Relaxed crystal structures

LaPd6B2 (P6/mmm), relaxed in r2SCAN:
{"group": "P6/mmm", "cell": {"a": 5.612, "c": 5.482}, "sites": [["La", "1a", 0, 0, 0], ["Pd", "6i", 0.5, 0, 0.2491], ["B", "2d", "1/3", "2/3", 0.5]]}

LaPd7B2 (P-6m2), relaxed in r2SCAN:
{"group": "P-6m2", "cell": {"a": 5.463, "c": 7.078}, "sites": [["La", "1a", 0, 0, 0], ["Pd", "1c", "1/3", "2/3", 0], ["Pd", "6n", 0.5003, 0.4997, 0.3012], ["B", "1d", "1/3", "2/3", 0.5], ["B", "1f", "2/3", "1/3", 0.5]]}

LaPd7B2 (P-6m2), relaxed in PBEsol:
{"group": "P-6m2", "cell": {"a": 5.42, "c": 7.03}, "sites": [["La", "1a", 0, 0, 0], ["Pd", "1c", "1/3", "2/3", 0], ["Pd", "6n", 0.5003, 0.4997, 0.3001], ["B", "1d", "1/3", "2/3", 0.5], ["B", "1f", "2/3", "1/3", 0.5]]}
